Relaxed surfaces of CaLaTaMgO6 (P21)

Miller indices refer to the conventional cell with roughly a = 5.5 Å, b = 5.6 Å, c = 7.9 Å, beta = 90.0°. A slab's termination, or an adsorbate's site, needn't be the most stable one. Unless it was free, the lattice is the bulk crystal's, which may come from another functional.

A (100) slab (4 Ca, 4 La, 4 Mg, 24 O and 4 Ta atoms), relaxed in r2SCAN:
40
Lattice="5.6375 0 0 0 7.8969 0 0 0 26.3439" pbc="T T F"
O 3.856 5.926 8.128
O 3.638 2.036 8.153
O 0.316 7.83 8.45
Ca 2.643 0.056 8.784
La 2.74 3.879 8.857
Mg 5.397 1.823 9.035
O 0.123 4.085 9.116
Ta 5.479 6.098 9.117
O 1.636 6.154 10.055
O 1.646 1.763 10.239
O 4.619 6.341 10.74
O 4.557 1.618 10.833
O 3.078 3.903 11.236
Mg 2.835 5.95 11.732
Ca 0.322 0.033 11.817
Ta 2.87 1.912 11.765
La 5.536 3.928 11.778
O 2.651 0.057 12.268
O 1.323 2.433 12.965
O 1.209 5.53 12.974
O 4.027 2.39 13.37
O 4.142 5.488 13.379
O 5.47 7.863 14.076
Ca 3.141 7.887 14.527
Mg 0.016 1.971 14.612
La 2.718 3.993 14.566
Ta 0.052 6.009 14.579
O 0.259 4.018 15.108
O 1.738 6.302 15.511
O 1.8 1.579 15.604
O 4.465 6.157 16.105
O 4.455 1.766 16.289
Ta 2.66 1.822 17.227
O 2.941 3.835 17.228
Mg 2.578 6.098 17.309
La 5.559 4.042 17.487
Ca 5.462 7.865 17.56
O 3.135 0.09 17.894
O 1.037 1.994 18.216
O 0.819 5.885 18.191

A (100) slab (4 Ca, 4 La, 4 Mg, 24 O and 4 Ta atoms), relaxed in r2SCAN:
40
Lattice="5.6375 0 0 0 7.8969 0 0 0 26.3271" pbc="T T F"
O 4.606 1.901 8.139
O 4.811 6.025 8.081
O 2.587 3.823 8.435
La 0.033 4.108 8.667
Ca 0.123 0.01 8.91
O 2.481 0.126 8.917
Mg 3.028 5.979 8.982
Ta 2.951 2.007 9.072
O 1.208 2.312 10.105
O 1.219 5.639 10.196
O 3.836 2.209 10.713
O 4.01 5.52 10.674
O 5.38 7.862 11.223
Mg 0.002 1.94 11.731
Ta 5.614 6.02 11.722
La 2.545 3.981 11.762
Ca 3.063 0.053 11.942
O 0.094 4.012 12.216
O 1.585 6.329 12.863
O 1.665 1.633 12.986
O 4.484 6.299 13.341
O 4.403 1.603 13.465
O 2.913 3.92 14.112
Ca 0.245 7.879 14.385
Ta 2.796 1.912 14.605
La 5.364 3.951 14.565
Mg 2.821 5.993 14.596
O 2.561 0.07 15.104
O 1.017 5.723 15.614
O 1.191 2.412 15.653
O 4.037 2.293 16.131
O 4.027 5.62 16.222
Mg 0.209 1.953 17.345
Ta 0.132 5.925 17.255
Ca 2.941 0.026 17.417
O 5.3 7.806 17.411
La 2.852 3.824 17.66
O 5.406 4.109 17.892
O 1.992 1.907 18.246
O 1.787 6.032 18.188

A (001) slab (4 Ca, 4 La, 4 Mg, 24 O and 4 Ta atoms), relaxed in r2SCAN with the first 14 atoms held:
40
Lattice="5.5418 0 0 0 5.6375 0 0 0 29.8754" pbc="T T F"
Mg 4.168 2.821 12.196
Ta 1.397 0.004 12.252
O 2.479 1.628 12.528
O 2.982 4.513 12.495
Ca 4.11 0.257 14.098
Ca 1.465 3.076 14.146
O 0.867 5.446 14.086
O 4.708 2.627 14.159
O 2.593 1.694 15.749
O 3.097 4.447 15.717
Mg 1.408 0.002 16.049
Ta 4.179 2.823 15.992
O 5.327 1.242 16.488
O 0.211 3.98 16.456
O 2.774 1.429 7.991
O 2.91 4.22 8.02
Mg 1.441 5.567 8.237
Ta 4.055 2.754 8.291
O 5.488 1.347 8.537
O 0.05 4.07 8.55
La 1.298 2.652 10.121
La 4.219 5.498 10.082
O 3.757 2.798 10.16
O 1.845 0.079 10.25
O 0.227 4.07 11.729
O 5.373 1.173 11.755
O 3.74 2.935 18.02
O 1.846 0.107 18.119
La 1.364 2.592 18.062
La 4.237 5.414 18.07
O 5.355 1.118 19.737
O 0.336 4.01 19.722
Ta 1.464 0.01 20.16
Mg 4.141 2.866 20.168
O 3.1 4.622 20.328
O 2.429 1.701 20.377
Ca 4.298 0.424 21.823
Ca 1.146 3.05 21.845
O 0.972 5.421 21.997
O 4.616 2.56 22.107

A (112) slab (8 Ca, 8 La, 8 Mg, 48 O and 8 Ta atoms), relaxed in r2SCAN with the first 32 atoms held:
80
Lattice="7.9052 0 0 -0.1471 11.1645 0 0 0 27.2493" pbc="T T F"
O 4.973 0.656 11.744
Ta 2.969 6.197 12.147
La 0.767 9.147 12.136
La 4.787 9.194 12.087
O 4.886 5.742 12.212
Mg 6.92 6.238 12.186
Mg 6.995 0.724 12.252
Ta 3.044 0.763 12.293
Ca 5.207 3.369 12.297
O 1.037 6.751 12.293
Ca 1.167 3.34 12.394
O 1.127 0.695 12.705
O 3.276 2.424 13.225
O 7.295 4.59 13.411
O 3.359 7.801 13.402
O 6.595 10.146 13.375
O 6.478 1.936 13.816
O 2.69 5.157 13.843
O 3.297 10.772 13.839
O 6.678 7.425 13.938
O 0.941 9.026 14.54
Ta 6.989 3.403 14.942
La 0.902 6.4 14.882
La 4.788 6.353 14.932
O 1.001 2.949 15.007
Mg 3.035 3.444 14.981
Mg 2.963 9.095 15.047
Ca 1.322 0.576 15.092
O 5.057 3.958 15.088
Ta 6.917 9.134 15.088
Ca 5.187 0.546 15.189
O 5.001 9.066 15.5
O 6.923 10.274 8.023
O 6.797 1.893 8.435
O 6.725 7.183 8.441
O 2.842 10.83 8.397
La 0.951 0.424 9.043
O 0.95 3.739 8.963
La 5.002 0.437 9.175
Ta 6.864 8.856 9.246
O 0.926 8.667 9.502
Mg 2.881 9.11 9.489
Ta 7.041 3.396 9.551
O 4.984 3.715 9.57
O 4.909 9.269 9.593
Mg 2.9 3.436 9.686
Ca 0.884 6.29 9.652
Ca 5.196 6.177 9.789
O 2.66 1.717 10.531
O 7.083 5.155 10.477
O 3.196 7.265 10.489
O 7.246 10.589 10.638
O 7.26 2.452 11.128
O 2.467 4.702 11.055
O 6.623 7.913 11.095
O 2.693 10.17 11.216
O 7.172 10.816 15.986
O 3.372 1.738 16.118
O 7.314 5.08 16.07
O 2.741 7.418 16.137
O 2.77 4.688 16.637
O 6.693 2.412 16.682
O 7.185 8.093 16.748
O 2.661 10.219 16.764
O 4.957 6.36 17.464
Mg 7.075 0.747 17.559
Ta 3.156 0.807 17.701
Mg 6.981 6.205 17.692
Ca 1.262 8.755 17.689
Ca 4.721 8.981 17.679
O 5.081 0.152 17.828
O 1.166 0.948 17.901
La 4.953 3.779 17.897
La 1.025 3.726 17.994
Ta 2.968 6.34 17.991
O 1.024 6.39 17.997
O 6.952 4.462 18.754
O 3.083 8.047 18.833
O 3.433 2.192 18.891
O 3.141 4.961 19.202

A (111) slab (6 Ca, 6 La, 6 Mg, 36 O and 6 Ta atoms), relaxed in r2SCAN with the first 22 atoms held:
60
Lattice="7.9052 0 0 3.8732 8.8252 0 0 0 26.1473" pbc="T T F"
Ca 5.207 5.656 11.255
Ca 9.072 5.658 11.356
O 2.804 1.197 11.526
O 4.973 2.907 11.59
O 7.295 7.166 11.925
Mg 6.995 3.132 12.05
Ta 3.044 3.182 12.076
O 10.595 7.841 12.154
O 3.276 5.053 12.435
O 9.033 3.249 12.489
La 4.934 0.524 12.747
La 0.914 0.495 12.809
O 6.478 4.777 13.15
O 6.742 1.835 13.667
O 5.057 7.098 13.716
Ta 6.989 6.526 13.753
Mg 3.035 6.577 13.777
O 3.444 2.576 13.909
O 8.906 6.115 13.959
O 7.379 8.445 14.436
Ca 9.228 3.891 14.791
Ca 5.187 3.894 14.893
O 6.558 3.004 8.147
O 8.84 4.504 8.114
Ca 5.234 7.598 8.117
O 7.491 0.106 8.461
O 4.929 5.164 8.51
O 2.682 0.809 8.592
Ta 7.014 4.833 8.648
Mg 2.852 4.973 8.703
O 7.112 6.731 8.852
La 8.78 2.109 9.114
La 4.683 2.114 9.238
O 10.41 6.506 9.735
O 2.778 3.531 10.047
O 5.078 0.071 10.243
Mg 6.971 8.322 10.232
Ta 10.842 8.285 10.193
O 7.211 4.445 10.457
O 4.912 7.858 10.462
O 7.429 1.388 10.908
O 10.744 8.253 15.047
O 1.091 1.137 15.269
O 3.369 5.295 15.376
Mg 3.1 1.36 15.548
Ta 7.014 1.403 15.64
O 5.075 1.645 15.691
O 6.709 6.132 15.769
O 7.318 3.295 15.904
La 8.953 7.591 16.443
La 5.096 7.781 16.436
O 2.864 2.996 16.869
Mg 7.1 4.739 17.121
O 3.309 0.009 17.228
Ta 3.171 4.898 17.175
O 9.097 5.228 17.281
O 6.744 0.781 17.416
O 5.086 4.327 17.568
Ca 4.686 1.953 17.844
O 3.514 6.68 17.767

A (011) slab (6 Ca, 6 La, 6 Mg, 36 O and 6 Ta atoms), relaxed in r2SCAN with the first 22 atoms held:
60
Lattice="5.5418 0 0 -0.0167 9.7027 0 0 0 29.3494" pbc="T T F"
Mg 4.168 0.055 12.408
Mg 1.391 4.984 12.353
O 0.248 1.133 13.163
La 4.213 3.212 13.352
O 4.691 8.048 13.391
O 1.846 3.355 13.648
O 5.31 5.348 13.617
O 2.576 6.211 13.556
Ca 1.448 8.319 13.749
O 2.982 0.794 13.959
Ta 4.162 6.669 14.616
Ta 1.397 1.648 14.737
O 5.364 2.698 15.409
O 0.867 0.042 15.643
La 1.346 4.851 15.645
O 0.195 6.964 15.827
O 3.08 7.837 15.778
O 3.713 5.085 15.876
Ca 4.11 0.293 16.015
O 2.479 2.368 16.219
Mg 1.391 8.26 16.941
Mg 4.168 3.331 16.997
Mg 4.343 6.458 8.359
O 0.046 7.843 8.466
O 4.844 4.719 8.718
La 4.216 0.11 8.865
O 5.314 2.01 9.116
O 2.579 2.945 9.087
O 2.754 6.96 9.221
O 1.964 9.701 9.16
Ca 1.463 4.862 9.44
Ta 4.187 3.36 9.949
Ta 1.321 8.075 10.054
O 5.333 9.141 10.802
La 1.371 1.587 10.994
O 0.729 6.46 10.987
O 0.247 3.701 11.212
O 3.128 4.583 11.195
O 3.736 1.791 11.282
Ca 4.017 6.712 11.541
O 2.466 8.642 11.578
O 0.232 4.343 17.722
O 4.677 1.574 18.002
La 4.219 6.512 17.966
Ca 1.377 1.872 18.115
O 1.832 6.608 18.192
O 2.556 9.53 18.226
O 5.303 8.609 18.273
O 2.946 4.024 18.449
Ta 1.415 4.89 19.318
Ta 4.163 0.228 19.38
O 5.397 5.906 19.946
La 1.353 7.961 20.176
O 0.808 3.266 20.252
Ca 4.146 3.86 20.36
O 0.355 0.374 20.475
O 3.313 1.651 20.497
O 3.547 8.456 20.452
O 2.519 5.52 20.693
Mg 1.513 1.72 21.042

A (010) slab (4 Ca, 4 La, 4 Mg, 24 O and 4 Ta atoms), relaxed in r2SCAN with the first 16 atoms held:
40
Lattice="5.5418 0 0 -0.0167 7.8969 0 0 0 27.3008" pbc="T T F"
La 1.329 3.949 12.001
O 4.675 7.861 12.024
Mg 4.151 1.927 12.217
Ta 4.145 6.027 12.219
O 3.696 4.005 12.325
Ca 1.432 7.873 12.472
O 0.178 5.563 13.376
O 0.232 2.365 13.457
O 3.063 6.302 13.843
O 2.966 1.627 13.909
O 0.85 0.036 14.842
La 4.196 3.948 14.82
Ta 1.38 1.87 15.038
Mg 1.374 5.97 15.036
O 1.829 3.892 15.143
Ca 4.093 0.024 15.291
O 0.269 2.558 7.924
O 3.079 1.703 8.447
La 4.186 3.687 9.096
Ta 1.365 1.832 9.231
O 0.841 7.863 9.167
O 1.857 4.07 9.545
Mg 1.281 6.014 9.671
Ca 4.141 0.236 9.804
O 5.33 2.288 10.543
O 5.137 5.552 10.521
O 2.423 1.655 11.052
O 2.539 6.361 11.108
O 5.33 2.345 16.184
O 5.294 5.542 16.216
O 2.557 6.172 16.666
O 2.318 1.583 16.765
Mg 4.036 1.97 17.593
La 1.322 4.157 17.571
O 4.626 0.049 17.663
O 3.7 3.928 17.946
Ta 4.095 6.003 18.038
Ca 1.348 7.564 18.03
O 0.239 5.688 18.861
O 2.906 6.483 19.312

A (11-1) slab (6 Ca, 6 La, 6 Mg, 36 O and 6 Ta atoms), relaxed in r2SCAN with the first 23 atoms held:
60
Lattice="7.9052 0 0 -3.8967 8.8359 0 0 0 26.7176" pbc="T T F"
O 1.139 0.914 11.294
O 3.422 4.584 11.352
O 3.506 7.36 11.834
Ca 1.334 3.142 12.16
Ca 5.199 3.225 12.218
O -1.08 7.75 12.359
O 1.184 5.976 12.48
O 3.456 1.648 12.683
Mg -0.838 5.713 12.934
Ta 3.116 5.664 12.961
O 6.754 1.01 13.132
O -0.597 3.725 13.349
O 5.033 5.582 13.413
La 1.049 8.324 13.629
La -2.971 8.356 13.69
O 2.605 4.133 13.999
O 2.837 6.945 14.481
O 1.1 1.763 14.561
Ta -0.829 2.317 14.632
Mg 3.122 2.266 14.656
O 5.159 2.687 14.826
O -0.463 6.357 14.884
O 3.518 0.297 15.366
O -0.817 2.523 7.992
Ca 5.482 1.047 8.808
Ca 1.009 1.401 8.887
O 5.106 4.324 8.9
O 2.671 5.854 8.975
O 3.447 8.716 9.259
Ta -1.069 3.714 9.447
Mg 3.086 3.972 9.467
O -1.169 8.098 9.535
O 3.282 1.934 9.691
O 0.928 3.746 9.743
La 4.676 6.663 9.827
La 0.936 6.481 10.171
O 6.395 2.317 10.58
O -1.119 5.236 10.773
O 1.089 8.81 10.982
Ta 3.055 0.494 11.056
Mg 7.024 0.417 11.191
Ca 1.179 5.092 15.634
Ca 5.517 5.061 15.648
O 6.887 0.645 15.857
O -0.408 3.438 16.184
O -2.717 7.696 16.158
Mg 3.154 7.459 16.324
O 2.961 2.745 16.664
Ta -0.711 7.482 16.679
O 3.338 5.527 16.879
O 1.23 7.502 16.878
La 1.006 1.264 17.23
La 5.092 1.24 17.348
O -1.02 5.774 17.489
O 2.975 0.024 17.997
Ta 3.133 4.051 17.962
Mg -0.697 3.854 18.208
O 7.09 1.816 18.398
O 4.815 3.545 18.577
O 1.397 3.877 18.629

A (10-2) slab (8 Ca, 8 La, 8 Mg, 48 O and 8 Ta atoms), relaxed in r2SCAN:
80
Lattice="5.6375 0 0 0 13.6226 0 0 0 30.0171" pbc="T T F"
Mg 0.203 2.563 8.392
O 1.985 3.048 8.646
O 5.426 0.832 9.03
O 4.495 3.499 9.292
O 1.358 5.703 9.492
La 2.418 7.893 9.492
Ca 3.139 1.239 9.652
Ta 2.85 4.512 9.686
O 0.225 8.439 9.66
O 3.9 6.096 10.025
O 1.144 12.173 10.402
O 4.038 12.606 10.552
Ta 0.006 0.017 10.789
O 2.99 9.69 10.766
Mg 5.586 6.768 10.938
La 5.398 10.257 10.926
O 1.567 1.201 11.314
Ca 0.182 3.301 11.314
O 2.557 3.918 11.401
O 4.457 1.493 11.648
O 1.744 7.498 11.889
O 4.459 7.926 12.331
O 5.44 5.25 12.382
La 2.588 12.384 12.413
Mg 2.793 2.253 12.643
Ta 2.835 8.985 12.66
Ca 3.109 5.801 12.774
O 0.102 12.872 12.762
O 1.203 10.163 12.874
O 3.948 10.541 13.192
O 1.121 3.024 13.615
O 2.885 0.656 13.948
O 4.046 3.361 13.873
La 5.415 1.091 14.173
Ta 5.621 4.596 14.213
Ca 0.246 7.865 14.191
Mg 5.622 11.264 14.167
O 2.599 8.327 14.47
O 1.62 5.599 14.592
O 4.481 6.024 14.885
O 1.663 12.039 15.132
O 4.439 12.464 15.425
O 5.418 9.735 15.547
La 2.597 3.349 15.844
Ca 3.065 10.197 15.826
Ta 2.802 13.466 15.804
Mg 2.804 6.799 15.85
O 1.227 1.079 16.144
O 0.066 3.784 16.069
O 3.94 1.416 16.403
O 1.13 7.521 16.825
O 4.022 7.899 17.143
Ca 0.291 12.261 17.243
O 2.92 5.191 17.255
Mg 5.612 2.187 17.375
Ta 0.016 9.078 17.357
La 5.407 5.678 17.604
O 2.621 12.813 17.635
O 1.64 10.137 17.686
O 4.563 10.564 18.129
O 1.638 2.947 18.369
O 5.376 0.522 18.616
Ca 3 1.139 18.703
O 4.386 3.239 18.703
La 2.58 7.806 19.091
Mg 2.768 11.295 19.079
Ta 2.825 4.423 19.228
O 0.171 8.372 19.251
O 1.219 5.457 19.465
O 3.963 5.889 19.615
O 1.081 11.966 19.992
Ta 0.031 13.55 20.331
Ca 0.32 3.201 20.365
O 3.044 9.623 20.357
La 5.237 10.169 20.525
O 4.177 12.359 20.526
O 1.676 0.941 20.725
O 2.608 3.608 20.987
O 4.804 1.392 21.372
Mg 3.021 1.877 21.625

A (012) slab (8 Ca, 8 La, 8 Mg, 48 O and 8 Ta atoms), relaxed in r2SCAN with the first 30 atoms held:
80
Lattice="5.5418 0 0 -0.0167 13.7653 0 0 0 28.2391" pbc="T T F"
O 3.713 4.783 11.727
Ta 1.397 1.164 11.798
Ca 1.448 11.741 11.878
O 5.364 2.377 12.082
O 2.576 9.689 12.398
O 5.31 8.896 12.744
O 2.479 2.336 12.956
La 4.213 6.794 13.205
Ta 4.162 10.474 13.245
O 0.85 13.717 13.188
Mg 4.168 3.503 13.368
O 1.846 7.027 13.437
Ca 4.11 0.312 13.456
O 0.248 4.771 13.72
O 3.08 11.963 13.951
O 0.195 11.156 14.288
O 2.982 4.717 14.584
La 1.346 9.104 14.821
O 4.708 2.218 14.865
Mg 1.391 12.749 14.907
Ta 1.397 5.781 15.032
O 3.713 9.401 14.962
Ca 1.465 2.593 15.112
O 5.364 6.995 15.316
O 2.593 0.541 15.632
O 5.31 13.513 15.978
O 2.479 6.953 16.19
O 0.867 4.569 16.422
La 4.213 11.412 16.44
Ta 4.179 1.327 16.479
O 1.897 9.107 7.536
O 0.432 2.083 7.881
La 1.33 0.158 8.233
O 0.1 11.675 8.418
O 3.526 0.27 8.648
O 4.675 7.087 8.641
Mg 1.315 3.582 8.651
Ca 1.376 7.171 8.743
Ta 1.37 10.353 8.743
O 2.521 5.092 9.06
O 5.327 4.369 9.538
O 2.783 11.185 9.629
La 4.278 2.094 9.857
Ta 4.127 5.858 9.919
Mg 4.167 12.658 10.022
O 0.783 9.187 10.062
O 1.91 2.449 10.228
O 0.291 0.139 10.417
Ca 4.089 9.217 10.388
O 2.918 7.288 10.733
O 0.102 6.586 11.122
O 2.95 0.016 11.396
La 1.356 4.534 11.631
O 4.726 11.321 11.589
Mg 1.362 8.093 11.74
Ca 4.139 4.854 16.52
Mg 4.163 8.11 16.579
O 1.864 11.536 16.686
O 0.277 9.306 16.947
O 3.09 2.873 17.064
O 0.106 2.105 17.623
O 3.007 9.211 17.851
O 3.674 0.177 18.127
O 4.718 6.631 18.075
Mg 1.546 3.49 18.21
Ca 1.355 7.32 18.153
Ta 1.457 10.392 18.337
La 1.304 0.145 18.389
O 5.401 11.515 18.631
O 2.357 5.268 18.881
O 2.651 11.417 19.483
O 2.04 2.079 19.574
Ta 3.946 5.903 19.622
O 0.838 9.069 19.557
Mg 4.152 12.657 19.559
La 4.249 2.143 19.848
Ca 4.174 9.383 19.822
O 4.972 4.449 20.117
O 5.3 0.231 20.285
O 3.68 7.36 20.685

A (11-2) slab (8 Ca, 8 La, 8 Mg, 48 O and 8 Ta atoms), relaxed in r2SCAN with the first 32 atoms held:
80
Lattice="7.9052 0 0 0.1236 11.1814 0 0 0 27.0871" pbc="T T F"
O 1.184 7.766 11.662
La 1.049 10.356 12.011
Mg 7.007 2.135 12.107
Ta 3.056 2.176 12.068
O 1.139 2.588 12.135
La 4.935 10.405 12.058
O 4.985 1.628 12.176
Ta 3.116 7.621 12.217
Mg 7.067 7.66 12.176
Ca 1.334 4.975 12.253
Ca 5.199 5.073 12.282
O 5.033 7.686 12.671
O 3.456 3.723 13.222
O 7.308 5.904 13.197
O 2.837 9.317 13.254
O 7.403 0.491 13.402
O 2.605 6.496 13.685
O 2.816 1.027 13.778
O 6.754 3.26 13.849
O 7.443 8.886 13.822
O 5.204 10.564 14.453
La 0.926 2.022 14.849
La 4.946 1.972 14.802
Mg 3.122 4.933 14.898
Ta 7.076 4.974 14.859
O 5.159 5.386 14.927
O 1.1 4.426 14.967
Ca 5.354 7.773 15.044
Ta 7.136 10.419 15.008
Mg 3.182 10.458 14.967
Ca 1.314 7.87 15.074
O 1.148 10.484 15.462
O 7.193 6.162 8.01
O 6.741 8.988 8.179
O 7.162 3.08 8.422
O 2.886 6.696 8.422
O 4.987 4.797 9.024
La 5.034 7.282 8.963
La 0.911 7.415 9.115
Ta 6.932 4.757 9.276
O 1.11 10.19 9.263
O 5.129 11.043 9.275
Ta 7.001 10.383 9.358
Mg 3.047 4.947 9.502
Mg 3.13 10.433 9.521
Ca 5.33 2.247 9.618
Ca 0.936 2.425 9.732
O 1.015 4.829 9.828
O 3.188 2.986 10.301
O 7.281 0.889 10.423
O 6.621 6.489 10.526
O 3.606 8.849 10.573
O 6.843 9.395 10.941
O 6.571 3.693 10.978
O 2.749 0.419 11.075
O 3.366 6.01 11.162
O 6.809 1.008 15.897
O 7.473 6.555 16.001
O 3.414 8.681 15.96
O 3.454 3.351 16.099
O 3.451 0.593 16.531
O 6.538 9.31 16.468
O 6.922 3.921 16.663
O 2.925 6.022 16.731
O 1.169 2.249 17.346
La 1.219 4.659 17.479
La 4.861 4.693 17.548
Mg 7.147 7.801 17.493
Ta 3.278 7.871 17.614
Mg 7.08 1.767 17.707
O 5.147 7.141 17.822
O 1.282 7.929 17.814
Ta 3.155 1.991 17.883
O 5.113 2.207 18.036
Ca 1.42 10.554 18.244
Ca 5.229 10.802 18.232
O 7.201 0.07 18.649
O 2.964 3.84 18.699
O 3.548 9.26 18.761
O 2.859 0.791 19.201

A (110) slab (12 Ca, 12 La, 12 Mg, 72 O and 12 Ta atoms), relaxed in r2SCAN with the first 54 atoms held:
120
Lattice="7.9052 0 0 -0.0235 15.7938 0 0 0 27.5735" pbc="T T F"
O 4.45 1.584 11.649
La 6.979 3.937 11.598
O 4.438 9.481 11.649
La 6.967 11.834 11.598
O 1.172 5.553 11.675
O 1.16 13.45 11.675
Ca 6.571 0.013 11.849
O 1.151 2.355 11.766
O 4.471 6.259 11.772
Ca 6.559 7.91 11.849
O 1.139 10.252 11.766
O 4.459 14.156 11.772
Ca 2.695 7.862 11.939
Ca 2.683 15.759 11.939
O 0.597 0.024 13.174
O 0.586 7.92 13.174
O 6.805 2.321 13.381
O 4.388 3.992 13.444
O 6.71 5.519 13.404
O 6.794 10.218 13.381
O 4.376 11.888 13.444
O 6.698 13.415 13.404
Ta 0.829 1.857 13.692
Mg 4.783 1.913 13.691
Mg 0.826 5.957 13.693
Ta 4.778 6.013 13.694
Ta 0.817 9.754 13.692
Mg 4.771 9.81 13.691
Mg 0.815 13.854 13.693
Ta 4.766 13.91 13.694
O 5.288 7.847 13.937
O 5.277 15.744 13.937
O 2.746 1.613 14.031
O 2.734 9.51 14.031
O 1.069 3.878 14.089
O 2.861 6.288 14.061
O 1.057 11.775 14.089
O 2.849 14.185 14.061
La 6.844 3.933 15.482
La 6.832 11.83 15.482
O 0.429 1.578 15.601
La 2.959 3.931 15.55
O 5.056 5.547 15.627
O 0.418 9.475 15.601
La 2.947 11.828 15.55
O 5.045 13.444 15.627
O 5.036 2.349 15.718
O 0.451 6.253 15.724
O 5.024 10.246 15.718
O 0.439 14.15 15.724
Ca 2.551 0.007 15.802
Ca 2.539 7.904 15.802
Ca 6.58 7.856 15.891
Ca 6.568 15.753 15.891
O 0.46 6.287 7.797
O 0.735 14.395 7.821
Ca 2.664 15.681 8.262
Ca 6.98 7.832 8.507
Ca 6.994 15.753 8.481
O 4.829 0.081 8.899
O 4.792 8.043 9.071
O 2.949 1.996 9.218
Ta 0.979 5.905 9.511
O 2.923 10.221 9.511
O 2.87 13.733 9.508
O 2.873 5.638 9.565
O 0.63 11.867 9.578
Ta 0.911 13.717 9.604
O 0.614 3.962 9.677
Ta 4.755 1.923 9.844
Mg 4.787 6.032 9.787
Mg 0.974 9.839 9.848
Ta 4.72 9.786 9.833
Mg 4.845 13.809 9.841
O 1.152 0.046 9.945
O 6.728 1.667 9.935
Mg 0.958 2.04 9.872
O 6.744 9.681 9.93
O 4.978 3.794 10.014
O 1.033 7.863 10.004
O 6.839 14.132 10.048
O 6.773 6.203 10.107
O 5.026 11.789 10.111
La 2.838 4.111 11.51
La 2.894 11.893 11.492
O 4.513 0.009 17.219
O 4.475 7.912 17.168
O 2.786 2.34 17.347
O 0.388 4.017 17.338
O 0.508 11.82 17.324
O 2.784 10.144 17.409
O 2.693 5.587 17.473
Mg 4.757 5.94 17.519
Mg 0.779 9.814 17.51
O 2.682 13.4 17.455
Mg 4.699 13.829 17.534
Mg 0.765 1.85 17.655
Ta 4.75 1.85 17.717
Ta 0.757 6.007 17.713
Ta 4.728 9.712 17.71
O 6.685 9.653 17.678
Ta 0.73 13.961 17.695
O 6.656 1.792 17.831
O 1.155 15.737 17.794
O 1.03 7.881 17.902
O 6.691 13.881 17.948
O 4.985 4.018 17.952
O 6.679 6.354 18.109
O 4.785 11.831 18.145
La 2.658 3.73 19.345
La 2.492 11.632 19.279
La 6.862 11.765 19.296
La 6.894 3.709 19.369
Ca 7.167 8.262 19.399
O 4.482 2.136 19.581
O 0.868 2.529 19.61
O 0.825 5.418 19.591
O 4.966 9.578 19.595
O 0.888 13.202 19.564
O 0.646 10.232 19.65

A (001) slab (8 Ca, 8 La, 8 Mg, 48 O and 8 Ta atoms), relaxed in r2SCAN:
80
Lattice="5.6375 0 0 0 11.0835 0 0 0 31.5462" pbc="T T F"
O 3.047 7.41 7.743
O 0.157 9.249 7.873
La 5.358 6.946 8.084
La 2.655 9.516 8.092
O 4.204 5.237 9.285
O 1.26 0.196 9.452
O 1.112 5.68 9.474
O 3.982 10.869 9.491
Mg 2.81 6.712 9.765
Ta 0.008 9.908 9.799
Mg 2.83 1.431 10.046
O 4.522 8.13 10.037
O 1.637 8.593 10.092
Ta 5.623 4.2 10.157
O 4.395 2.695 10.384
O 1.489 2.988 10.368
Ca 0.297 7.199 11.716
O 5.484 10.164 11.718
Ca 0.225 1.434 11.807
O 2.64 6.361 11.811
Ca 3.095 9.572 11.763
O 2.623 0.786 11.91
Ca 3.014 4.037 11.883
O 5.43 4.838 11.869
O 4.417 2.479 13.435
O 4.431 8.001 13.38
O 1.678 8.465 13.392
O 1.655 2.923 13.472
Ta 2.819 1.355 13.726
Ta 2.826 6.885 13.655
Mg 0.007 9.686 13.728
Mg 5.631 4.141 13.8
O 1.252 0.195 14.219
O 3.985 5.337 14.175
O 1.276 5.73 14.207
O 4.013 10.894 14.169
O 2.926 1.818 15.739
O 2.929 7.365 15.684
La 5.439 1.32 15.789
La 2.611 4.181 15.794
La 5.43 6.852 15.752
O 0.108 9.215 15.808
La 2.62 9.713 15.758
O 0.111 3.668 15.863
O 4.095 5.303 17.339
O 4.071 10.838 17.327
O 1.194 0.139 17.377
O 1.166 5.696 17.371
Mg 2.813 6.892 17.746
Mg 2.825 1.348 17.818
Ta 0 9.678 17.82
Ta 0.008 4.148 17.892
O 4.474 8.11 18.074
O 1.599 8.554 18.112
O 4.497 2.569 18.154
O 1.612 3.032 18.166
O 5.442 10.247 19.637
O 5.459 4.672 19.735
O 2.611 6.195 19.677
Ca 0.196 6.996 19.664
Ca 3.044 9.599 19.74
O 2.665 0.87 19.828
Ca 0.276 1.461 19.783
Ca 3.116 3.835 19.83
O 4.308 8.045 21.178
O 1.576 8.338 21.162
Ta 2.804 6.833 21.39
O 4.456 2.44 21.454
O 1.704 2.903 21.509
Mg 0.011 9.603 21.5
Ta 2.827 1.125 21.747
Mg 5.629 4.321 21.781
O 1.164 0.164 22.055
O 3.931 5.354 22.072
O 4.079 10.838 22.094
O 1.385 5.796 22.261
La 5.474 1.517 23.455
La 2.539 4.087 23.462
O 2.976 1.784 23.673
O 0.229 3.623 23.803
